Relaxed structures: I4/mcm Mo5Si3(100) on Fm-3m CaSe(100)

2 cells of Mo5Si3(100) on 5 of CaSe(100), with [001] along [01-3]; the film is strained by −2.8% and −4.3% in the plane and +2.7% along its normal. The learned potential PET-MAD placed the film on the substrate, for up to three pairs of terminations. DFT then relaxed up to 6 Å on each side of the interface, with the rest of the substrate held and the rest of the film rigid, and the same atoms of each slab alone.

The interface (35 Ca, 60 Mo, 35 Se and 36 Si atoms), relaxed in r2SCAN+rVV10:
166
Lattice="4.1864 8.3727 0 -8.3727 4.1864 0 0 0 48" pbc="T T F"
Se -2.093 2.092 7.072
Se -6.279 6.279 7.072
Se -2.093 6.279 7.072
Se 2.094 6.279 7.072
Se -2.093 10.465 7.072
Ca -8.372 4.185 7.184
Ca -4.186 4.185 7.184
Ca 0.001 4.185 7.184
Ca -4.186 8.372 7.184
Ca 0.001 8.372 7.184
Ca -2.093 2.093 10.037
Ca -6.279 6.279 10.037
Ca -2.093 6.279 10.037
Ca 2.094 6.279 10.037
Ca -2.093 10.466 10.037
Se -4.188 4.186 10.079
Se -0.002 4.186 10.079
Se -4.188 8.372 10.079
Se -0.002 8.372 10.079
Se 4.185 8.372 10.079
Ca 0 0 13.016
Se -2.093 2.093 13.016
Ca -4.186 4.186 13.016
Ca 0 4.186 13.016
Se -6.279 6.279 13.016
Se -2.093 6.28 13.016
Se 2.093 6.279 13.016
Ca -4.186 8.373 13.016
Ca 0 8.373 13.016
Se -2.093 10.466 13.016
Se 0 0 15.977
Ca -2.093 2.093 15.977
Se -4.186 4.186 15.977
Se 0 4.186 15.977
Ca -6.279 6.279 15.977
Ca -2.093 6.28 15.977
Ca 2.093 6.279 15.977
Se -4.186 8.373 15.977
Se 0 8.373 15.977
Ca -2.093 10.466 15.977
Ca 0 0 18.937
Se -2.093 2.093 18.937
Ca -4.186 4.186 18.937
Ca 0 4.186 18.937
Se -6.279 6.279 18.937
Se -2.093 6.28 18.937
Se 2.093 6.279 18.937
Ca -4.186 8.373 18.937
Ca 0 8.373 18.937
Se -2.093 10.466 18.937
Ca -2.1 6.274 21.802
Ca 2.113 6.278 21.839
Ca -2.144 2.079 21.895
Se -4.231 4.203 21.881
Se -0.023 4.181 21.86
Ca -6.321 6.288 21.877
Se -0.017 8.348 21.897
Se -4.173 8.367 21.902
Ca -2.087 10.461 21.937
Se -4.186 12.556 21.947
Se -2.082 6.263 24.65
Se 2.262 6.197 24.695
Se -2.348 2.122 24.791
Ca -0.031 4.221 24.794
Ca -4.215 4.353 24.832
Se -6.4 6.322 24.819
Ca 0.076 8.135 24.923
Ca -4.127 8.307 24.885
Ca -0.069 0.058 25.022
Se -1.877 10.445 25.147
Mo -3.934 2.053 27.101
Mo -2.016 6.219 27.224
Mo 2.87 6.278 27.248
Mo 0.995 2.23 27.319
Si -1.49 2.044 27.702
Si -0.564 4.176 27.684
Si 0.44 6.288 27.662
Si 1.553 8.363 27.696
Mo -2.614 10.433 27.691
Mo -5.694 4.137 27.979
Mo -4.72 6.266 27.997
Mo -3.69 8.389 28.023
Mo -2.973 4.049 28.528
Mo 1.892 4.282 28.601
Mo -0.876 8.268 28.591
Mo 4.021 8.416 28.553
Si -0.738 10.727 29.52
Si -6.65 5.872 29.616
Si -2.792 6.595 29.612
Si -4.494 10.169 29.573
Mo -0.434 2.807 29.995
Mo -0.617 5.516 29.958
Mo 1.672 6.992 29.967
Mo 1.46 9.728 29.983
Mo -4.578 4.86 30.602
Mo -4.85 7.623 30.615
Mo -2.487 9.077 30.606
Mo -2.754 11.805 30.6
Si -2.443 3.821 31.118
Si 1.39 4.51 31.138
Si -0.353 7.991 31.113
Si 3.481 8.693 31.107
Mo -7.134 6.15 32.027
Mo -2.298 6.352 32.019
Mo -5.045 10.348 32.002
Mo -0.206 10.539 31.992
Mo -1.576 2.067 32.793
Si -5.763 4.163 32.798
Mo -0.53 4.16 32.803
Si -4.716 6.257 32.795
Mo 0.517 6.253 32.793
Si -3.67 8.35 32.798
Mo 1.563 8.346 32.803
Si -2.623 10.443 32.795
Mo -3.358 4.271 33.576
Mo -6.075 8.24 33.576
Mo -1.265 8.457 33.576
Mo -3.981 12.426 33.576
Si 0.363 2.387 34.448
Si -1.423 5.934 34.447
Si 2.456 6.573 34.448
Si 0.671 10.121 34.447
Mo -5.865 5.525 35.019
Mo -3.565 6.985 35.014
Mo -3.772 9.711 35.019
Mo -1.472 11.171 35.014
Mo -1.683 3.432 35.523
Mo 0.621 4.893 35.526
Mo 0.411 7.618 35.523
Mo 2.714 9.079 35.526
Si -3.822 4.499 36.067
Si -5.611 8.011 36.067
Si -1.729 8.685 36.067
Si -3.518 12.198 36.067
Mo 0.836 2.173 36.961
Mo -1.894 6.157 36.959
Mo 2.929 6.359 36.961
Mo 0.199 10.343 36.959
Si -1.575 2.074 37.708
Mo -5.764 4.161 37.723
Si -0.53 4.166 37.709
Mo -4.717 6.255 37.723
Si 0.518 6.261 37.708
Mo -3.671 8.348 37.723
Si 1.563 8.352 37.709
Mo -2.624 10.441 37.723
Mo -2.934 4.059 38.48
Mo 1.875 4.272 38.48
Mo -0.84 8.246 38.48
Mo 3.968 8.459 38.48
Si -6.639 5.905 39.439
Si -2.791 6.601 39.431
Si -4.546 10.091 39.439
Si -0.698 10.788 39.431
Mo -0.415 2.807 39.859
Mo -0.635 5.532 39.862
Mo 1.678 6.994 39.859
Mo 1.458 9.719 39.862
Mo -4.551 4.857 40.299
Mo -4.884 7.637 40.301
Mo -2.458 9.044 40.299
Mo -2.791 11.823 40.301
Si -2.407 3.802 41.01
Si 1.362 4.537 41.009
Si -0.314 7.988 41.01
Si 3.456 8.723 41.009

The strained slab of I4/mcm Mo5Si3(100) alone (60 Mo and 36 Si atoms), relaxed in r2SCAN+rVV10:
96
Lattice="4.1864 8.3727 0 -8.3727 4.1864 0 0 0 26.88" pbc="T T F"
Mo 0.872 2.13 6.587
Mo -1.986 6.176 6.587
Mo 2.965 6.316 6.587
Mo 0.108 10.362 6.587
Si -1.604 2.061 6.836
Si -0.557 4.153 6.836
Si 0.489 6.247 6.836
Si 1.537 8.34 6.836
Mo -5.789 4.154 7.206
Mo -4.743 6.247 7.204
Mo -3.696 8.34 7.206
Mo -2.65 10.434 7.204
Mo -2.99 4.063 7.827
Mo 1.878 4.245 7.826
Mo -0.897 8.249 7.827
Mo 3.971 8.431 7.826
Si -6.653 5.894 8.854
Si -2.833 6.6 8.854
Si -4.56 10.08 8.854
Si -0.739 10.786 8.854
Mo -0.481 2.807 9.197
Mo -0.632 5.499 9.197
Mo 1.612 6.994 9.197
Mo 1.461 9.685 9.197
Mo -4.592 4.864 9.858
Mo -4.893 7.63 9.858
Mo -2.499 9.05 9.858
Mo -2.799 11.817 9.858
Si -2.471 3.805 10.375
Si 1.358 4.502 10.374
Si -0.378 7.991 10.375
Si 3.451 8.688 10.374
Mo -7.169 6.151 11.252
Mo -2.317 6.343 11.253
Mo -5.075 10.337 11.252
Mo -0.224 10.53 11.253
Mo -1.603 2.059 12.042
Si -5.79 4.155 12.048
Si -4.743 6.249 12.045
Mo 0.49 6.245 12.042
Si -3.696 8.341 12.048
Si -2.65 10.435 12.045
Mo -0.557 4.151 12.053
Mo 1.537 8.338 12.053
Mo -3.385 4.263 12.825
Mo -6.101 8.232 12.825
Mo -1.292 8.449 12.825
Mo -4.008 12.418 12.825
Si 0.336 2.379 13.697
Si -1.449 5.926 13.696
Si 2.429 6.565 13.697
Si 0.644 10.113 13.696
Mo -5.892 5.516 14.268
Mo -3.592 6.977 14.263
Mo -3.799 9.703 14.268
Mo -1.499 11.163 14.263
Mo -1.71 3.424 14.772
Mo 0.594 4.885 14.775
Mo 0.384 7.61 14.772
Mo 2.688 9.071 14.775
Si -3.849 4.491 15.316
Si -5.638 8.003 15.317
Si -1.756 8.677 15.316
Si -3.545 12.19 15.317
Mo 0.809 2.165 16.211
Mo -1.921 6.149 16.209
Mo 2.903 6.351 16.211
Mo 0.172 10.335 16.209
Si -1.602 2.066 16.958
Mo -5.791 4.153 16.972
Si -0.557 4.158 16.959
Mo -4.744 6.247 16.973
Si 0.491 6.253 16.958
Mo -3.698 8.339 16.972
Si 1.536 8.344 16.959
Mo -2.651 10.433 16.973
Mo -2.961 4.051 17.73
Mo 1.848 4.264 17.729
Mo -0.867 8.238 17.73
Mo 3.941 8.451 17.729
Si -6.666 5.897 18.688
Si -2.818 6.593 18.68
Si -4.573 10.083 18.688
Si -0.725 10.78 18.68
Mo -0.442 2.799 19.108
Mo -0.662 5.524 19.112
Mo 1.651 6.986 19.108
Mo 1.431 9.71 19.112
Mo -4.578 4.849 19.549
Mo -2.485 9.036 19.549
Mo -4.911 7.629 19.55
Mo -2.818 11.815 19.55
Si -2.434 3.794 20.26
Si 1.336 4.529 20.258
Si -0.341 7.98 20.26
Si 3.429 8.715 20.258

The interface (35 Ca, 60 Mo, 35 Se and 36 Si atoms), relaxed in r2SCAN+rVV10:
166
Lattice="4.1864 8.3727 0 -8.3727 4.1864 0 0 0 48" pbc="T T F"
Se -2.093 2.092 6.618
Se -6.279 6.279 6.618
Se -2.093 6.279 6.618
Se 2.094 6.279 6.618
Se -2.093 10.465 6.618
Ca -8.372 4.185 6.73
Ca -4.186 4.185 6.73
Ca 0.001 4.185 6.73
Ca -4.186 8.372 6.73
Ca 0.001 8.372 6.73
Ca -2.093 2.093 9.584
Se -4.188 4.186 9.625
Se -0.002 4.186 9.625
Ca -6.279 6.279 9.584
Ca -2.093 6.279 9.584
Ca 2.094 6.279 9.584
Se -4.188 8.372 9.625
Se -0.002 8.372 9.625
Se 4.185 8.372 9.625
Ca -2.093 10.466 9.584
Ca 0 0 12.563
Se -2.093 2.093 12.563
Ca -4.186 4.186 12.563
Ca 0 4.186 12.563
Se -6.279 6.279 12.563
Se -2.093 6.28 12.563
Se 2.093 6.279 12.563
Ca -4.186 8.373 12.563
Ca 0 8.373 12.563
Se -2.093 10.466 12.563
Se 0 0 15.523
Ca -2.093 2.093 15.523
Se -4.186 4.186 15.523
Se 0 4.186 15.523
Ca -6.279 6.279 15.523
Ca -2.093 6.28 15.523
Ca 2.093 6.279 15.523
Se -4.186 8.373 15.523
Se 0 8.373 15.523
Ca -2.093 10.466 15.523
Ca 0 0 18.483
Se -2.093 2.093 18.483
Ca -4.186 4.186 18.483
Ca 0 4.186 18.483
Se -6.279 6.279 18.483
Se -2.093 6.28 18.483
Se 2.093 6.279 18.483
Ca -4.186 8.373 18.483
Ca 0 8.373 18.483
Se -2.093 10.466 18.483
Ca -2.166 2.086 21.346
Se -0.014 4.186 21.339
Ca -6.237 6.271 21.409
Ca 2.086 6.281 21.402
Se 4.168 8.379 21.401
Se -4.188 4.198 21.45
Ca -2.161 6.276 21.487
Se -0.028 8.332 21.454
Se -4.196 8.4 21.541
Ca -2.059 10.486 21.485
Ca -0.23 4.071 24.102
Se -2.204 2.02 24.223
Ca -8.236 4.203 24.257
Se 1.978 6.272 24.421
Se -6.302 6.355 24.362
Ca -0.109 8.391 24.432
Se -2.057 10.502 24.437
Se -2.095 6.219 24.613
Ca -4.159 8.426 24.628
Ca -4.232 4.133 25.349
Mo -1.59 1.482 26.647
Mo 0.953 2.773 26.658
Mo 0.551 5.65 26.692
Mo 2.798 7.108 26.791
Si -1.284 3.948 27.478
Si -7.797 4.497 27.474
Si 0.623 8.233 27.505
Si -5.63 8.722 27.521
Mo -3.128 2.261 28.46
Mo -6.011 6.261 28.49
Mo -1.07 6.432 28.49
Mo -3.892 10.465 28.498
Si -4.573 4.26 28.96
Si -3.531 6.359 29.006
Si -2.479 8.447 29.023
Si -1.428 10.536 28.994
Mo -0.377 2.162 29.223
Mo 0.672 4.267 29.206
Mo 1.689 6.374 29.199
Mo 2.729 8.463 29.233
Mo -2.188 4.375 29.949
Mo -6.958 4.153 29.964
Mo -4.88 8.327 29.977
Mo -0.093 8.569 29.977
Si -2.315 1.845 30.883
Si -0.237 6.004 30.879
Si -6.831 6.704 30.886
Si -4.747 10.891 30.876
Mo -4.48 2.908 31.341
Mo -4.675 5.618 31.352
Mo -2.388 7.091 31.364
Mo -2.592 9.814 31.362
Mo -0.247 0.792 31.926
Mo -0.534 3.548 31.926
Mo 1.835 4.988 31.922
Mo 1.558 7.737 31.927
Si -6.495 3.919 32.486
Si -2.66 4.609 32.478
Si -4.409 8.103 32.489
Si -0.574 8.8 32.49
Mo -2.8 2.065 33.363
Mo -0.707 6.251 33.363
Mo -6.362 6.468 33.362
Mo -4.269 10.654 33.362
Si -0.394 2.174 34.139
Mo -4.581 4.263 34.148
Si 0.652 4.267 34.142
Mo -3.534 6.357 34.137
Si 1.699 6.36 34.139
Mo -2.488 8.45 34.148
Si 2.745 8.453 34.142
Mo -1.441 10.543 34.137
Mo -1.753 4.157 34.92
Mo -7.409 4.375 34.92
Mo 0.34 8.344 34.92
Mo -5.316 8.561 34.92
Si -3.688 2.49 35.792
Si -5.474 6.038 35.791
Si -1.595 6.677 35.792
Si -3.38 10.224 35.791
Mo -1.558 1.448 36.338
Mo 0.772 2.899 36.336
Mo 0.536 5.635 36.338
Mo 2.865 7.086 36.336
Mo -5.695 3.518 36.907
Mo -3.467 5.014 36.91
Mo -3.602 7.704 36.907
Mo -1.373 9.201 36.91
Si -1.297 3.931 37.375
Si -7.865 4.6 37.374
Si 0.796 8.118 37.375
Si -5.772 8.787 37.374
Mo -3.231 2.284 38.303
Mo -5.93 6.253 38.305
Mo -1.138 6.47 38.303
Mo -3.837 10.44 38.305
Mo -0.394 2.174 39.042
Mo 0.651 4.267 39.043
Mo 1.7 6.36 39.042
Mo 2.744 8.454 39.043
Si -4.578 4.266 39.27
Si -3.532 6.362 39.268
Si -2.485 8.452 39.27
Si -1.439 10.548 39.268
Mo -7.026 4.184 39.758
Mo -2.131 4.35 39.763
Mo -4.933 8.371 39.758
Mo -0.037 8.536 39.763
Si -2.486 1.913 40.796
Si -0.393 6.099 40.796
Si -6.682 6.626 40.79
Si -4.589 10.812 40.79
Mo -0.328 0.833 41.461
Mo -0.46 3.519 41.465
Mo 1.766 5.019 41.461
Mo 1.633 7.705 41.465

The strained slab of I4/mcm Mo5Si3(100) alone (60 Mo and 36 Si atoms), relaxed in r2SCAN+rVV10:
96
Lattice="4.1864 8.3727 0 -8.3727 4.1864 0 0 0 28" pbc="T T F"
Mo -1.575 1.445 6.664
Mo 0.764 2.892 6.668
Mo 0.518 5.632 6.664
Mo 2.857 7.078 6.668
Si -1.496 4.022 7.269
Si -7.689 4.501 7.269
Si 0.597 8.208 7.269
Si -5.596 8.688 7.269
Mo -3.178 2.246 8.372
Mo -6.004 6.276 8.372
Mo -1.084 6.432 8.372
Mo -3.911 10.462 8.372
Si -4.591 4.261 8.842
Si -3.544 6.354 8.84
Si -2.498 8.447 8.842
Si -1.451 10.54 8.84
Mo -0.406 2.168 9.058
Mo 0.641 4.261 9.058
Mo 1.688 6.355 9.058
Mo 2.734 8.448 9.058
Mo -6.983 4.148 9.814
Mo -2.2 4.374 9.813
Mo -4.889 8.335 9.814
Mo -0.107 8.56 9.813
Si -2.329 1.822 10.744
Si -0.236 6.008 10.744
Si -6.854 6.7 10.743
Si -4.761 10.887 10.743
Mo -4.49 2.901 11.208
Mo -4.694 5.621 11.208
Mo -2.397 7.088 11.208
Mo -2.6 9.807 11.208
Mo -0.27 0.792 11.781
Mo -0.54 3.544 11.782
Mo 1.823 4.979 11.781
Mo 1.553 7.73 11.782
Si -6.511 3.915 12.342
Si -2.673 4.606 12.341
Si -4.418 8.102 12.342
Si -0.579 8.792 12.341
Mo -2.81 2.06 13.22
Mo -0.717 6.247 13.22
Mo -6.373 6.463 13.219
Mo -4.28 10.649 13.219
Si -0.405 2.169 13.996
Mo -4.592 4.258 14.005
Si 0.641 4.262 14
Mo -3.545 6.352 13.994
Si 1.688 6.356 13.996
Mo -2.498 8.445 14.005
Si 2.734 8.448 14
Mo -1.452 10.538 13.994
Mo -1.764 4.152 14.777
Mo -7.42 4.37 14.777
Mo 0.329 8.339 14.777
Mo -5.327 8.556 14.777
Si -3.699 2.486 15.649
Si -5.484 6.033 15.648
Si -1.606 6.672 15.649
Si -3.391 10.219 15.648
Mo -1.569 1.444 16.196
Mo 0.761 2.894 16.193
Mo 0.525 5.63 16.196
Mo 2.855 7.081 16.193
Mo -5.706 3.513 16.764
Mo -3.477 5.009 16.767
Mo -3.613 7.699 16.764
Mo -1.384 9.196 16.767
Si -1.308 3.926 17.232
Si -7.876 4.595 17.231
Si 0.786 8.113 17.232
Si -5.783 8.782 17.231
Mo -3.242 2.279 18.16
Mo -5.941 6.248 18.162
Mo -1.149 6.466 18.16
Mo -3.848 10.435 18.162
Mo -0.404 2.169 18.9
Mo 0.64 4.262 18.9
Mo 1.689 6.355 18.9
Mo 2.733 8.449 18.9
Si -4.589 4.261 19.128
Si -3.543 6.357 19.125
Si -2.496 8.447 19.128
Si -1.45 10.543 19.125
Mo -7.037 4.179 19.615
Mo -2.142 4.345 19.62
Mo -4.944 8.366 19.615
Mo -0.048 8.531 19.62
Si -6.693 6.621 20.647
Si -4.6 10.807 20.647
Si -2.497 1.908 20.653
Si -0.404 6.094 20.653
Mo -0.338 0.828 21.318
Mo -0.471 3.514 21.322
Mo 1.755 5.015 21.318
Mo 1.622 7.701 21.322

The interface (35 Ca, 60 Mo, 35 Se and 36 Si atoms), relaxed in r2SCAN+rVV10:
166
Lattice="4.1864 8.3727 0 -8.3727 4.1864 0 0 0 48" pbc="T T F"
Se -2.093 2.092 7.182
Se -6.279 6.279 7.182
Se -2.093 6.279 7.182
Se 2.094 6.279 7.182
Se -2.093 10.465 7.182
Ca -8.372 4.185 7.294
Ca -4.186 4.185 7.294
Ca 0.001 4.185 7.294
Ca -4.186 8.372 7.294
Ca 0.001 8.372 7.294
Ca -2.093 2.093 10.147
Ca -6.279 6.279 10.147
Ca -2.093 6.279 10.147
Ca 2.094 6.279 10.147
Ca -2.093 10.466 10.147
Se -4.188 4.186 10.188
Se -0.002 4.186 10.188
Se -4.188 8.372 10.188
Se -0.002 8.372 10.188
Se 4.185 8.372 10.188
Ca 0 0 13.126
Se -2.093 2.093 13.126
Ca -4.186 4.186 13.126
Ca 0 4.186 13.126
Se -6.279 6.279 13.126
Se -2.093 6.28 13.126
Se 2.093 6.279 13.126
Ca -4.186 8.373 13.126
Ca 0 8.373 13.126
Se -2.093 10.466 13.126
Se 0 0 16.086
Ca -2.093 2.093 16.086
Se -4.186 4.186 16.086
Se 0 4.186 16.086
Ca -6.279 6.279 16.086
Ca -2.093 6.28 16.086
Ca 2.093 6.279 16.086
Se -4.186 8.373 16.086
Se 0 8.373 16.086
Ca -2.093 10.466 16.086
Ca 0 0 19.047
Se -2.093 2.093 19.047
Ca -4.186 4.186 19.047
Ca 0 4.186 19.047
Se -6.279 6.279 19.047
Se -2.093 6.28 19.047
Se 2.093 6.279 19.047
Ca -4.186 8.373 19.047
Ca 0 8.373 19.047
Se -2.093 10.466 19.047
Ca -2.084 6.304 21.913
Ca -2.107 10.437 21.913
Ca -2.074 2.075 22.003
Se -4.189 4.184 21.993
Se 0.002 4.199 22.032
Ca -6.303 6.292 22.003
Ca 2.091 6.277 22.029
Se -4.233 8.374 22.018
Se 0.041 8.367 22.018
Se -4.193 12.542 22.032
Se -2.137 6.307 24.704
Se -2.061 10.43 24.704
Ca -4.19 4.18 24.917
Se -1.979 1.968 24.986
Se -6.402 6.393 24.988
Ca -8.237 4.139 25.059
Ca -0.146 4.223 25.056
Ca -4.213 8.361 25.086
Ca 0.015 8.376 25.089
Se 2.085 6.273 25.393
Si -1.363 6.588 27.215
Si -2.848 10.144 27.218
Si -3.491 2.423 27.39
Si -4.907 5.935 27.389
Mo -1.305 1.427 27.754
Mo 1.28 2.744 27.757
Mo 0.863 5.616 27.833
Mo 3.297 6.93 27.832
Mo -5.432 3.508 28.382
Mo -2.965 4.85 28.38
Mo -3.297 7.689 28.353
Mo -0.915 9.042 28.354
Si -0.801 3.802 28.744
Si -7.597 4.554 28.743
Si 1.24 8.021 28.823
Si -5.451 8.71 28.823
Mo -2.825 2.178 29.813
Mo -5.572 6.18 29.814
Mo -0.749 6.371 29.759
Mo -3.463 10.359 29.761
Mo -0.012 2.085 30.487
Si -4.199 4.179 30.517
Mo 1.027 4.179 30.507
Si -3.148 6.27 30.516
Mo 2.081 6.272 30.516
Si -2.106 8.365 30.524
Mo 3.135 8.365 30.508
Si -1.064 10.46 30.516
Mo -6.599 4.075 31.295
Mo -1.799 4.282 31.294
Mo -4.505 8.263 31.299
Mo 0.292 8.466 31.298
Si -1.939 1.744 32.181
Si 0.141 5.931 32.166
Si -6.459 6.613 32.181
Si -4.352 10.798 32.167
Mo -4.095 2.815 32.741
Mo -4.302 5.541 32.746
Mo -2.001 7.001 32.741
Mo -2.208 9.727 32.746
Mo 0.091 0.723 33.253
Mo -0.119 3.448 33.25
Mo 2.185 4.909 33.253
Mo 1.974 7.635 33.25
Si -6.138 3.858 33.82
Si -2.261 4.497 33.82
Si -4.045 8.044 33.82
Si -0.168 8.683 33.82
Mo -2.418 1.978 34.693
Mo -0.325 6.164 34.693
Mo -5.98 6.38 34.691
Mo -3.887 10.567 34.691
Si -0.013 2.087 35.469
Mo -4.199 4.176 35.477
Si 1.034 4.179 35.472
Mo -3.152 6.269 35.466
Si 2.08 6.273 35.469
Mo -2.106 8.362 35.477
Si 3.127 8.366 35.472
Mo -1.059 10.456 35.466
Mo -1.381 4.077 36.206
Mo -7.017 4.281 36.207
Mo 0.712 8.264 36.206
Mo -4.924 8.468 36.207
Si -3.312 2.425 37.146
Si -5.084 5.932 37.144
Si -1.219 6.611 37.146
Si -2.99 10.118 37.144
Mo -1.179 1.364 37.643
Mo 1.157 2.811 37.641
Mo 0.915 5.55 37.643
Mo 3.251 6.998 37.641
Mo -5.306 3.425 38.274
Mo -3.092 4.934 38.278
Mo -3.212 7.612 38.274
Mo -0.999 9.121 38.278
Si -0.911 3.846 38.617
Si -7.485 4.516 38.619
Si 1.182 8.033 38.617
Si -5.392 8.703 38.619
Mo -2.837 2.191 39.676
Mo -5.555 6.17 39.672
Mo -0.744 6.377 39.676
Mo -3.462 10.357 39.672
Mo -0.013 2.087 40.226
Mo 1.034 4.179 40.227
Mo 2.08 6.273 40.226
Mo 3.128 8.366 40.227
Si -4.198 4.18 40.638
Si -3.151 6.274 40.639
Si -2.105 8.366 40.638
Si -1.057 10.46 40.639
Mo -6.69 4.119 40.896
Mo -1.703 4.238 40.896
Mo -4.596 8.306 40.896
Mo 0.39 8.425 40.896

The strained slab of I4/mcm Mo5Si3(100) alone (60 Mo and 36 Si atoms), relaxed in r2SCAN+rVV10:
96
Lattice="4.1864 8.3727 0 -8.3727 4.1864 0 0 0 26.88" pbc="T T F"
Si -3.428 2.477 6.563
Si -4.983 5.868 6.564
Si -1.334 6.664 6.563
Si -2.89 10.055 6.564
Mo -1.304 1.413 7.282
Mo 1.266 2.746 7.282
Mo 0.789 5.6 7.282
Mo 3.359 6.933 7.282
Mo -5.407 3.466 7.733
Mo -3.003 4.882 7.733
Mo -3.314 7.652 7.732
Mo -0.91 9.068 7.733
Si -0.851 3.805 8.183
Si -7.559 4.542 8.183
Si 1.242 7.991 8.183
Si -5.466 8.728 8.183
Mo -2.851 2.188 9.077
Mo -5.56 6.159 9.078
Mo -0.757 6.374 9.077
Mo -3.467 10.346 9.078
Mo -0.019 2.08 9.918
Si -4.206 4.173 9.884
Mo 1.028 4.173 9.918
Si -3.159 6.267 9.883
Mo 2.074 6.266 9.918
Si -2.113 8.36 9.884
Mo 3.121 8.359 9.918
Si -1.066 10.453 9.883
Mo -6.602 4.064 10.657
Mo -1.809 4.282 10.656
Mo -4.509 8.251 10.657
Mo 0.284 8.469 10.655
Si -1.968 1.747 11.543
Si 0.125 5.933 11.543
Si -6.442 6.599 11.544
Si -4.349 10.785 11.544
Mo -4.101 2.809 12.104
Mo -4.308 5.536 12.109
Mo -2.008 6.996 12.104
Mo -2.215 9.722 12.109
Mo 0.085 0.718 12.616
Mo -0.125 3.443 12.613
Mo 2.179 4.904 12.616
Mo 1.968 7.629 12.613
Si -6.145 3.853 13.182
Si -2.267 4.491 13.182
Si -4.051 8.039 13.182
Si -0.174 8.678 13.182
Mo -2.424 1.972 14.055
Mo -0.331 6.159 14.055
Mo -5.987 6.375 14.054
Mo -3.893 10.561 14.054
Si -0.019 2.081 14.831
Mo -4.205 4.17 14.84
Si 1.028 4.174 14.835
Mo -3.159 6.264 14.829
Si 2.074 6.268 14.831
Mo -2.112 8.357 14.84
Si 3.121 8.36 14.835
Mo -1.065 10.45 14.829
Mo -1.387 4.072 15.569
Mo -7.023 4.276 15.57
Mo 0.706 8.258 15.569
Mo -4.93 8.462 15.57
Si -3.318 2.419 16.509
Si -5.09 5.927 16.506
Si -1.225 6.606 16.509
Si -2.997 10.113 16.506
Mo -1.185 1.358 17.006
Mo 1.151 2.806 17.003
Mo 0.908 5.545 17.006
Mo 3.244 6.992 17.003
Mo -5.312 3.42 17.637
Mo -3.098 4.929 17.64
Mo -3.218 7.606 17.637
Mo -1.005 9.115 17.64
Si -0.917 3.841 17.98
Si -7.491 4.511 17.981
Si 1.176 8.027 17.98
Si -5.398 8.697 17.981
Mo -2.844 2.185 19.039
Mo -5.562 6.165 19.034
Mo -0.75 6.372 19.039
Mo -3.468 10.351 19.034
Mo -0.019 2.082 19.589
Mo 1.028 4.174 19.59
Mo 2.074 6.268 19.589
Mo 3.122 8.36 19.59
Si -4.204 4.175 20.001
Si -3.157 6.268 20.001
Si -2.111 8.361 20.001
Si -1.063 10.455 20.001
Mo -6.696 4.114 20.259
Mo -1.709 4.233 20.259
Mo -4.603 8.3 20.259
Mo 0.384 8.419 20.259
